Relaxed structures from a DFT study of the reaction H2* → 2 H* on Al-terminated RuAl(100) precovered with 14.9 F per nm²

They can include metastable forms and reference structures, such as a clean host or a free molecule. Learned potentials proposed many of the starting structures, and made any amorphous part.

A slab (Al48F16Ru36), relaxed in rev-vdW-DF2 with the first 48 atoms held:
100
Lattice="10.7907 0 0 -4.1503 9.9606 0 0 0 25" pbc="T T F"
Al 0 0 6
Al 4.15 0.83 6
Al 8.3 1.66 6
Al 1.66 2.49 6
Al 5.81 3.32 6
Al -0.83 4.15 6
Al 3.32 4.98 6
Al 7.471 5.81 6
Al 0.83 6.64 6
Al 4.98 7.471 6
Al -1.66 8.3 6
Al 2.49 9.131 6
Ru 2.075 0.415 7.496
Ru 6.225 1.245 7.496
Ru -0.415 2.075 7.496
Ru 3.735 2.905 7.496
Ru 7.886 3.735 7.496
Ru 1.245 4.565 7.496
Ru 5.395 5.395 7.496
Ru -1.245 6.225 7.496
Ru 2.905 7.056 7.496
Ru 7.055 7.886 7.496
Ru 0.415 8.716 7.496
Ru 4.565 9.546 7.496
Al 0 0 8.993
Al 4.15 0.83 8.993
Al 8.3 1.66 8.993
Al 1.66 2.49 8.993
Al 5.81 3.32 8.993
Al -0.83 4.15 8.993
Al 3.32 4.98 8.993
Al 7.471 5.81 8.993
Al 0.83 6.64 8.993
Al 4.98 7.471 8.993
Al -1.66 8.3 8.993
Al 2.49 9.131 8.993
Ru 2.075 0.415 10.489
Ru 6.225 1.245 10.489
Ru -0.415 2.075 10.489
Ru 3.735 2.905 10.489
Ru 7.886 3.735 10.489
Ru 1.245 4.565 10.489
Ru 5.395 5.395 10.489
Ru -1.245 6.225 10.489
Ru 2.905 7.056 10.489
Ru 7.055 7.886 10.489
Ru 0.415 8.716 10.489
Ru 4.565 9.546 10.489
Al 4.15 0.827 11.892
Al 0.011 -0.001 11.99
Al 8.278 1.686 12.037
Al 1.718 2.509 11.965
Al 5.89 3.312 11.996
Al -0.828 4.179 11.962
Al 3.38 4.941 11.983
Al 7.453 5.8 11.955
Al 0.771 6.689 11.996
Al 4.955 7.415 11.969
Al -1.704 8.317 11.996
Al 2.45 9.119 11.973
Ru -0.341 2.099 13.402
Ru 1.291 4.592 13.392
Ru 2.867 7.03 13.424
Ru 6.968 7.859 13.446
Ru 4.517 9.479 13.425
Ru 2.148 0.494 13.483
Ru 6.13 1.183 13.51
Ru 3.876 2.796 13.495
Ru 5.439 5.334 13.507
Ru -1.331 6.264 13.466
Ru 0.329 8.828 13.498
Ru 7.992 3.84 13.582
Al 10.724 0.03 14.911
Al 8.385 1.608 14.93
Al 3.343 4.947 14.948
Al 0.754 6.605 14.93
Al -0.654 4.174 15.004
Al 1.736 2.662 15.196
Al 4.729 7.364 15.214
Al -1.895 8.389 15.205
Al 2.36 8.928 15.23
Al 6.186 3.277 15.343
Al 7.271 5.955 15.307
Al 4.161 0.836 15.649
F 9.565 0.795 16.129
F 0.2 2.988 16.194
F 2.551 3.972 16.247
F -0.077 5.492 16.179
F -3.208 9.315 16.231
F 7.44 2.234 16.329
F 4.887 2.48 16.337
F 3.907 6.038 16.27
F -2.227 6.883 16.254
F 6.125 7.121 16.298
F 1.485 7.564 16.254
F 3.833 8.604 16.276
F -0.7 9.17 16.331
F 5.717 0.142 16.395
F 2.584 1.508 16.358
F 6.688 4.656 16.48
